Relaxed structures: CoNi2Se4

Films of CoNi2Se4 with (001) faces were cut to different thicknesses. Each has the bulk's composition, and bare surfaces. The in-plane lattice was held at the bulk's, and all atoms relaxed.

The (001) surface of CoNi2Se4 (C2/m), 5.3 Å film, relaxed in r2SCAN:
7
Lattice="3.5737 0 0 -1.7869 5.9449 0 0 0 17.7669" pbc="T T F"
Se 0 3.79 6.642
Se 1.787 1.622 8.131
Ni 0 5.384 8.188
Co 0 3.07 8.883
Ni 0 0.756 9.579
Se 1.787 4.518 9.636
Se 0 2.35 11.125

The (001) surface of CoNi2Se4 (C2/m), 5.3 Å film, relaxed in PBEsol:
7
Lattice="3.5831 0 0 -1.7916 5.7764 0 0 0 17.7669" pbc="T T F"
Se 0 3.657 6.651
Se 1.792 1.627 8.099
Ni 0 5.249 8.188
Co 0 2.983 8.883
Ni 0 0.717 9.579
Se 1.792 4.338 9.668
Se 0 2.309 11.116

The (001) surface of CoNi2Se4 (C2/m), 10.6 Å film, relaxed in r2SCAN:
14
Lattice="3.5737 0 0 -1.7869 5.9449 0 0 0 23.0533" pbc="T T F"
Se 0 3.401 6.543
Ni 0 5.377 7.617
Se 1.787 1.521 8.61
Co 0 3.06 8.886
Se 1.787 4.778 8.981
Ni 0 0.843 10.382
Se 0 3.054 11.278
Se 1.787 0.211 11.775
Ni 1.787 2.422 12.672
Se 1.787 4.431 14.072
Co 1.787 0.205 14.168
Se 0 1.744 14.443
Ni 0 3.833 15.437
Se 0 5.809 16.511

The (001) surface of CoNi2Se4 (C2/m), 10.6 Å film, relaxed in PBEsol:
14
Lattice="3.5831 0 0 -1.7916 5.7764 0 0 0 23.0533" pbc="T T F"
Se 0 3.151 6.614
Ni 0 5.153 7.631
Se 1.792 1.443 8.636
Co 0 2.931 8.959
Se 1.792 4.617 8.993
Ni 0 0.793 10.384
Se 0 3.004 11.304
Se 1.792 0.168 11.749
Ni 1.792 2.379 12.669
Co 1.792 0.241 14.094
Se 1.792 4.332 14.061
Se 0 1.729 14.417
Ni 0 3.796 15.423
Se 1.792 0.022 16.44

The (001) surface of CoNi2Se4 (C2/m), 15.9 Å film, relaxed in r2SCAN:
21
Lattice="3.5737 0 0 -1.7869 5.9449 0 0 0 28.3397" pbc="T T F"
Se 0 3.462 6.498
Ni 0 5.448 7.552
Se 1.787 1.574 8.601
Co 0 3.13 8.84
Se 1.787 4.852 8.927
Ni 0 0.914 10.347
Se 0 3.146 11.216
Se 1.787 0.271 11.742
Ni 1.787 2.477 12.613
Se 1.787 4.514 14.031
Co 1.787 0.195 14.17
Se 0 1.821 14.309
Ni 0 3.858 15.727
Se 1.787 0.119 16.598
Se 1.787 3.189 17.123
Ni 1.787 5.42 17.992
Se 0 1.482 19.413
Co 1.787 3.205 19.5
Se 0 4.76 19.739
Ni 1.787 0.887 20.788
Se 1.787 2.873 21.842

The (001) surface of CoNi2Se4 (C2/m), 15.9 Å film, relaxed in PBEsol:
21
Lattice="3.5831 0 0 -1.7916 5.7764 0 0 0 28.3397" pbc="T T F"
Se 0 3.146 6.608
Ni 0 5.152 7.614
Se 1.792 1.42 8.673
Co 0 2.925 8.947
Se 1.792 4.615 8.986
Ni 0 0.794 10.391
Se 0 3.029 11.281
Se 1.792 0.167 11.767
Ni 1.792 2.382 12.654
Se 1.792 4.381 14.041
Co 1.792 0.189 14.17
Se 0 1.774 14.299
Ni 0 3.774 15.685
Se 1.792 0.212 16.573
Se 1.792 3.126 17.059
Ni 1.792 5.361 17.948
Se 0 1.541 19.354
Co 1.792 3.23 19.393
Se 0 4.736 19.667
Ni 1.792 1.004 20.726
Se 1.792 3.01 21.731
